Relaxed surfaces of VTe2 (C2/m)

Miller indices refer to the conventional cell with roughly a = 14.6 Å, b = 3.8 Å, c = 9.3 Å, beta = 109.4°. A slab's termination, or an adsorbate's site, needn't be the most stable one. Unless it was free, the lattice is the bulk crystal's, which may come from another functional.

A (20-1) slab (12 Te and 6 V atoms, net moment 7.6 μB), relaxed in RPBE:
18
Lattice="3.7879 0 0 1.8939 9.6267 0 0 0 24.5235" pbc="T T F"
Te 1.893 0.999 5.904
Te 3.788 4.131 5.938
Te 1.894 7.392 6.166
V 3.788 0.133 7.665
V 1.894 3.105 7.699
V 3.788 6.076 7.731
Te 3.788 8.443 9.23
Te 3.788 2.078 9.459
Te 1.895 5.21 9.493
Te 1.893 7.619 15.03
Te 1.894 1.125 15.065
Te 3.788 4.386 15.294
V 3.788 0.098 16.825
V 3.787 6.754 16.792
V 1.894 3.071 16.858
Te 1.893 5.438 18.357
Te 3.789 2.204 18.62
Te 3.788 8.699 18.586

A (20-1) slab with H added as an adsorbate (1 H, 24 Te and 12 V atoms, net moment 15.8 μB), relaxed in RPBE with the first 18 atoms held:
37
Lattice="7.5758 0 0 1.8939 9.6267 0 0 0 24.5235" pbc="T T F"
Te 1.893 0.999 4.654
Te 5.681 0.999 4.654
Te 3.788 4.131 4.688
Te 7.576 4.131 4.688
Te 1.894 7.392 4.916
Te 5.682 7.392 4.916
V 3.788 0.133 6.415
V 7.576 0.133 6.415
V 1.894 3.105 6.449
V 5.682 3.105 6.449
V 3.788 6.076 6.481
V 7.576 6.076 6.481
Te 3.788 8.443 7.98
Te 7.576 8.443 7.98
Te 3.788 2.078 8.209
Te 7.576 2.078 8.209
Te 1.895 5.21 8.243
Te 5.683 5.21 8.243
Te 5.641 7.702 13.773
Te 1.841 1.095 13.892
Te 5.676 1.13 13.907
Te 1.877 7.562 13.988
Te 7.531 4.422 14.133
Te 3.774 4.34 14.246
V 7.336 6.849 15.632
V 3.774 0.149 15.686
V 7.533 0.063 15.686
V 1.727 2.968 15.688
V 5.793 3.035 15.723
V 3.971 6.825 15.654
Te 1.853 5.492 16.902
Te 5.676 5.42 17.256
Te 3.746 2.253 17.41
Te 3.781 8.71 17.46
Te 7.529 8.719 17.467
Te 7.559 2.152 17.553
H 1.818 5.575 18.608

A (20-1) slab (24 Te and 12 V atoms, net moment 15.6 μB), relaxed in RPBE with the first 18 atoms held:
36
Lattice="7.5758 0 0 1.8939 9.6267 0 0 0 24.5235" pbc="T T F"
Te 1.893 0.999 4.654
Te 5.681 0.999 4.654
Te 3.788 4.131 4.688
Te 7.576 4.131 4.688
Te 1.894 7.392 4.916
Te 5.682 7.392 4.916
V 3.788 0.133 6.415
V 7.576 0.133 6.415
V 1.894 3.105 6.449
V 5.682 3.105 6.449
V 3.788 6.076 6.481
V 7.576 6.076 6.481
Te 3.788 8.443 7.98
Te 7.576 8.443 7.98
Te 3.788 2.078 8.209
Te 7.576 2.078 8.209
Te 1.895 5.21 8.243
Te 5.683 5.21 8.243
Te 5.65 7.705 13.733
Te 1.843 1.096 13.868
Te 5.66 1.146 13.864
Te 1.893 7.621 13.904
Te 7.493 4.388 14.124
Te 3.747 4.338 14.472
V 3.804 0.15 15.648
V 7.392 6.842 15.568
V 3.954 6.897 15.629
V 7.504 0.056 15.654
V 1.671 2.938 15.675
V 5.81 2.992 15.736
Te 1.878 5.496 16.834
Te 5.708 5.447 17.18
Te 3.732 2.212 17.398
Te 3.782 8.739 17.436
Te 7.542 8.689 17.439
Te 7.551 2.128 17.57

A (20-1) slab with N added as an adsorbate (1 N, 24 Te and 12 V atoms, net moment 14 μB), relaxed in RPBE with the first 18 atoms held:
37
Lattice="7.5758 0 0 1.8939 9.6267 0 0 0 24.5235" pbc="T T F"
Te 1.893 0.999 4.654
Te 5.681 0.999 4.654
Te 3.788 4.131 4.688
Te 7.576 4.131 4.688
Te 1.894 7.392 4.916
Te 5.682 7.392 4.916
V 3.788 0.133 6.415
V 7.576 0.133 6.415
V 1.894 3.105 6.449
V 5.682 3.105 6.449
V 3.788 6.076 6.481
V 7.576 6.076 6.481
Te 3.788 8.443 7.98
Te 7.576 8.443 7.98
Te 3.788 2.078 8.209
Te 7.576 2.078 8.209
Te 1.895 5.21 8.243
Te 5.683 5.21 8.243
Te 3.829 4.202 13.752
Te 2.119 7.473 13.846
Te 2.449 0.805 13.917
Te 6.007 1.104 13.858
Te 5.913 7.351 14.08
Te 7.636 4.262 14.168
N 1.156 1.566 15.64
V 2.081 3.135 15.633
V 5.462 3.203 15.648
V 3.782 6.176 15.58
V 6.315 9.558 15.641
V 0.22 0.003 15.657
V 7.992 6.583 15.71
Te 4.138 8.499 17.119
Te 5.862 5.411 17.21
Te 3.874 2.03 17.428
Te 7.436 2.33 17.375
Te 2.08 5.289 17.446
Te 7.948 8.561 17.538

A (20-1) slab (24 Te and 12 V atoms, net moment 14.9 μB), relaxed in RPBE with the first 18 atoms held:
36
Lattice="7.5758 0 0 1.8939 9.6267 0 0 0 24.5235" pbc="T T F"
Te 1.893 0.999 4.654
Te 5.681 0.999 4.654
Te 3.788 4.131 4.688
Te 7.576 4.131 4.688
Te 1.894 7.392 4.916
Te 5.682 7.392 4.916
V 3.788 0.133 6.415
V 7.576 0.133 6.415
V 1.894 3.105 6.449
V 5.682 3.105 6.449
V 3.788 6.076 6.481
V 7.576 6.076 6.481
Te 3.788 8.443 7.98
Te 7.576 8.443 7.98
Te 3.788 2.078 8.209
Te 7.576 2.078 8.209
Te 1.895 5.21 8.243
Te 5.683 5.21 8.243
Te 5.855 1.016 13.872
Te 3.936 4.157 13.914
Te 2.069 0.912 14.025
Te 2.121 7.431 14.049
Te 5.797 7.425 14.055
Te 7.745 4.206 14.22
V 7.755 6.584 15.638
V 4.126 0.022 15.725
V 0.013 0.062 15.728
V 2.212 2.986 15.695
V 5.676 3.025 15.699
V 3.94 6.091 15.787
Te 3.951 8.469 17.204
Te 7.732 2.135 17.399
Te 1.998 5.243 17.376
Te 5.899 5.249 17.37
Te 7.759 8.518 17.51
Te 3.946 2.031 17.552

A (20-1) slab with H added as an adsorbate (1 H, 24 Te and 12 V atoms, net moment 15.8 μB), relaxed in RPBE with the first 18 atoms held:
37
Lattice="7.5758 0 0 1.8939 9.6267 0 0 0 24.5235" pbc="T T F"
Te 1.893 0.999 4.654
Te 5.681 0.999 4.654
Te 3.788 4.131 4.688
Te 7.576 4.131 4.688
Te 1.894 7.392 4.916
Te 5.682 7.392 4.916
V 3.788 0.133 6.415
V 7.576 0.133 6.415
V 1.894 3.105 6.449
V 5.682 3.105 6.449
V 3.788 6.076 6.481
V 7.576 6.076 6.481
Te 3.788 8.443 7.98
Te 7.576 8.443 7.98
Te 3.788 2.078 8.209
Te 7.576 2.078 8.209
Te 1.895 5.21 8.243
Te 5.683 5.21 8.243
Te 5.701 0.956 13.594
Te 3.745 3.992 13.608
Te 1.93 0.803 13.83
Te 1.953 7.366 13.774
Te 5.664 7.281 13.946
Te 7.579 4.136 14.023
V 3.641 5.879 15.44
V 7.363 0.043 15.479
V 2.036 2.898 15.471
V 5.499 2.952 15.464
V 7.746 6.492 15.513
V 5.967 9.605 15.499
Te 3.806 8.357 16.709
Te 5.724 5.199 17.048
Te 7.56 2.081 17.173
Te 1.87 5.123 17.242
Te 3.786 1.956 17.328
Te 7.645 8.473 17.335
H 3.75 8.355 18.41

A (20-1) slab with H added as an adsorbate (1 H, 24 Te and 12 V atoms, net moment 13.8 μB), relaxed in RPBE with the first 18 atoms held:
37
Lattice="7.5758 0 0 1.8939 9.6267 0 0 0 24.5235" pbc="T T F"
Te 1.893 0.999 4.654
Te 5.681 0.999 4.654
Te 3.788 4.131 4.688
Te 7.576 4.131 4.688
Te 1.894 7.392 4.916
Te 5.682 7.392 4.916
V 3.788 0.133 6.415
V 7.576 0.133 6.415
V 1.894 3.105 6.449
V 5.682 3.105 6.449
V 3.788 6.076 6.481
V 7.576 6.076 6.481
Te 3.788 8.443 7.98
Te 7.576 8.443 7.98
Te 3.788 2.078 8.209
Te 7.576 2.078 8.209
Te 1.895 5.21 8.243
Te 5.683 5.21 8.243
Te 5.823 1.011 13.649
Te 3.967 4.163 13.932
Te 2.038 0.92 14.095
Te 2.078 7.461 14.052
Te 5.78 7.466 14.062
Te 7.718 4.195 14.261
V 7.717 6.608 15.635
V 4.229 0.114 15.72
V 7.393 0.112 15.708
V 5.685 2.842 15.7
V 2.241 3.029 15.691
V 3.947 6.125 15.782
H 5.764 1.035 16.182
Te 3.915 8.543 17.117
Te 5.888 5.203 17.319
Te 7.771 2.154 17.42
Te 2.003 5.289 17.371
Te 3.878 2.066 17.608
Te 7.715 8.461 17.565

A (20-1) slab with H added as an adsorbate (1 H, 24 Te and 12 V atoms, net moment 15.8 μB), relaxed in RPBE with the first 22 atoms held:
37
Lattice="7.5758 0 0 1.8939 9.6267 0 0 0 24.5235" pbc="T T F"
Te 1.893 0.999 4.654
Te 5.681 0.999 4.654
Te 3.788 4.131 4.688
Te 7.576 4.131 4.688
Te 1.894 7.392 4.916
Te 5.682 7.392 4.916
V 3.788 0.133 6.415
V 7.576 0.133 6.415
V 1.894 3.105 6.449
V 5.682 3.105 6.449
V 3.788 6.076 6.481
V 7.576 6.076 6.481
Te 3.788 8.444 7.98
Te 7.576 8.444 7.98
Te 3.788 2.078 8.209
Te 7.576 2.078 8.209
Te 1.895 5.211 8.243
Te 5.683 5.211 8.243
Te 1.894 1.125 13.815
Te 5.681 1.125 13.815
Te 1.892 7.619 13.78
Te 5.68 7.619 13.78
Te 7.577 4.412 14.073
Te 3.793 4.337 14.172
V 7.561 0.046 15.568
V 3.803 0.133 15.617
V 1.763 2.949 15.639
V 5.813 3.026 15.641
V 3.958 6.81 15.581
V 7.407 6.83 15.571
Te 1.885 5.467 16.837
Te 5.697 5.413 17.176
Te 3.783 2.234 17.347
Te 3.794 8.704 17.373
Te 7.572 8.714 17.386
Te 7.574 2.13 17.469
H 1.86 5.599 18.538

A (20-1) slab with H added as an adsorbate (1 H, 24 Te and 12 V atoms, net moment 15.3 μB), relaxed in RPBE with the first 22 atoms held:
37
Lattice="7.5758 0 0 1.8939 9.6267 0 0 0 24.5235" pbc="T T F"
Te 1.893 0.999 4.654
Te 5.681 0.999 4.654
Te 3.788 4.131 4.688
Te 7.576 4.131 4.688
Te 1.894 7.392 4.916
Te 5.682 7.392 4.916
V 3.788 0.133 6.415
V 7.576 0.133 6.415
V 1.894 3.105 6.449
V 5.682 3.105 6.449
V 3.788 6.076 6.481
V 7.576 6.076 6.481
Te 3.788 8.444 7.98
Te 7.576 8.444 7.98
Te 3.788 2.078 8.209
Te 7.576 2.078 8.209
Te 1.895 5.211 8.243
Te 5.683 5.211 8.243
Te 1.894 1.125 13.815
Te 5.681 1.125 13.815
Te 1.892 7.619 13.78
Te 5.68 7.619 13.78
Te 7.576 4.418 14.018
Te 3.783 4.368 14.162
V 7.554 6.817 15.524
V 3.775 0.118 15.591
V 7.586 0.078 15.584
V 1.774 3.031 15.621
V 5.799 3.026 15.611
V 3.804 6.776 15.562
H 3.784 5.715 16.991
Te 1.734 5.404 17.13
Te 5.836 5.395 17.141
Te 3.789 2.243 17.328
Te 7.569 8.72 17.343
Te 7.572 2.149 17.447
Te 3.788 8.706 17.359

A (20-1) slab (24 Te and 12 V atoms, net moment 14.9 μB), relaxed in RPBE with the first 22 atoms held:
36
Lattice="7.5758 0 0 1.8939 9.6267 0 0 0 24.5235" pbc="T T F"
Te 1.893 0.999 4.654
Te 5.681 0.999 4.654
Te 3.788 4.131 4.688
Te 7.576 4.131 4.688
Te 1.894 7.392 4.916
Te 5.682 7.392 4.916
V 3.788 0.133 6.415
V 7.576 0.133 6.415
V 1.894 3.105 6.449
V 5.682 3.105 6.449
V 3.788 6.076 6.481
V 7.576 6.076 6.481
Te 3.788 8.444 7.98
Te 7.576 8.444 7.98
Te 3.788 2.078 8.209
Te 7.576 2.078 8.209
Te 1.895 5.211 8.243
Te 5.683 5.211 8.243
Te 1.894 1.125 13.815
Te 5.681 1.125 13.815
Te 1.892 7.619 13.78
Te 5.68 7.619 13.78
Te 3.792 4.402 13.975
Te 7.57 4.377 14.063
V 3.78 6.733 15.547
V 7.579 6.754 15.54
V 3.788 0.093 15.569
V 7.572 0.111 15.574
V 1.975 3.098 15.58
V 5.601 3.083 15.593
Te 1.891 5.444 17.118
Te 5.681 5.442 17.108
Te 7.576 2.241 17.309
Te 3.782 8.702 17.325
Te 7.576 8.702 17.332
Te 3.782 2.195 17.388

A (20-1) slab with N added as an adsorbate (1 N, 24 Te and 12 V atoms, net moment 13.9 μB), relaxed in RPBE with the first 22 atoms held:
37
Lattice="7.5758 0 0 1.8939 9.6267 0 0 0 24.5235" pbc="T T F"
Te 1.893 0.999 4.654
Te 5.681 0.999 4.654
Te 3.788 4.131 4.688
Te 7.576 4.131 4.688
Te 1.894 7.392 4.916
Te 5.682 7.392 4.916
V 3.788 0.133 6.415
V 7.576 0.133 6.415
V 1.894 3.105 6.449
V 5.682 3.105 6.449
V 3.788 6.076 6.481
V 7.576 6.076 6.481
Te 3.788 8.444 7.98
Te 7.576 8.444 7.98
Te 3.788 2.078 8.209
Te 7.576 2.078 8.209
Te 1.895 5.211 8.243
Te 5.683 5.211 8.243
Te 1.894 1.125 13.815
Te 5.681 1.125 13.815
Te 1.892 7.619 13.78
Te 5.68 7.619 13.78
Te 3.511 4.315 13.681
Te 7.324 4.372 14.101
V 3.951 0.082 15.503
V 3.574 6.308 15.492
V 7.597 6.759 15.511
V 7.42 0.196 15.644
V 1.768 3.277 15.613
V 5.145 3.316 15.563
N 0.789 1.744 15.75
Te 3.751 8.621 17.032
Te 5.568 5.549 17.12
Te 1.766 5.511 17.28
Te 3.553 2.164 17.37
Te 7.059 2.481 17.385
Te 7.513 8.683 17.395

A (20-1) slab (24 Te and 12 V atoms, net moment 14.9 μB), relaxed in RPBE with the first 22 atoms held:
36
Lattice="7.5758 0 0 1.8939 9.6267 0 0 0 24.5235" pbc="T T F"
Te 1.893 0.999 4.654
Te 5.681 0.999 4.654
Te 3.788 4.131 4.688
Te 7.576 4.131 4.688
Te 1.894 7.392 4.916
Te 5.682 7.392 4.916
V 3.788 0.133 6.415
V 7.576 0.133 6.415
V 1.894 3.105 6.449
V 5.682 3.105 6.449
V 3.788 6.076 6.481
V 7.576 6.076 6.481
Te 3.788 8.444 7.98
Te 7.576 8.444 7.98
Te 3.788 2.078 8.209
Te 7.576 2.078 8.209
Te 1.895 5.211 8.243
Te 5.683 5.211 8.243
Te 1.894 1.125 13.815
Te 5.681 1.125 13.815
Te 1.892 7.619 13.78
Te 5.68 7.619 13.78
Te 3.785 4.313 13.713
Te 7.57 4.357 14.031
V 7.575 6.746 15.439
V 2.056 3.168 15.513
V 5.501 3.204 15.534
V 3.775 6.324 15.518
V 3.888 0.157 15.568
V 7.482 0.188 15.576
Te 1.844 5.431 17.143
Te 3.779 8.605 17.074
Te 7.573 2.303 17.213
Te 5.715 5.444 17.151
Te 7.584 8.673 17.319
Te 3.771 2.203 17.378

A (20-1) slab with Cl added as an adsorbate (1 Cl, 24 Te and 12 V atoms, net moment 15.6 μB), relaxed in RPBE with the first 18 atoms held:
37
Lattice="7.5758 0 0 1.8939 9.6267 0 0 0 24.5235" pbc="T T F"
Te 1.893 0.999 4.654
Te 5.681 0.999 4.654
Te 3.788 4.131 4.688
Te 7.576 4.131 4.688
Te 1.894 7.392 4.916
Te 5.682 7.392 4.916
V 3.788 0.133 6.415
V 7.576 0.133 6.415
V 1.894 3.105 6.449
V 5.682 3.105 6.449
V 3.788 6.076 6.481
V 7.576 6.076 6.481
Te 3.788 8.443 7.98
Te 7.576 8.443 7.98
Te 3.788 2.078 8.209
Te 7.576 2.078 8.209
Te 1.895 5.21 8.243
Te 5.683 5.21 8.243
Te 5.68 7.72 13.677
Te 1.863 1.083 13.826
Te 5.707 1.163 13.811
Te 1.904 7.571 13.921
Te 7.563 4.42 14.093
Te 3.79 4.34 14.232
V 7.357 6.862 15.541
V 7.514 0.066 15.612
V 3.848 0.166 15.596
V 1.741 2.934 15.629
V 4.019 6.859 15.567
V 5.83 3.032 15.676
Te 1.893 5.487 16.734
Te 5.708 5.438 17.162
Te 3.773 2.247 17.34
Te 3.814 8.728 17.36
Te 7.553 8.706 17.401
Te 7.585 2.143 17.5
Cl 1.843 5.597 19.214
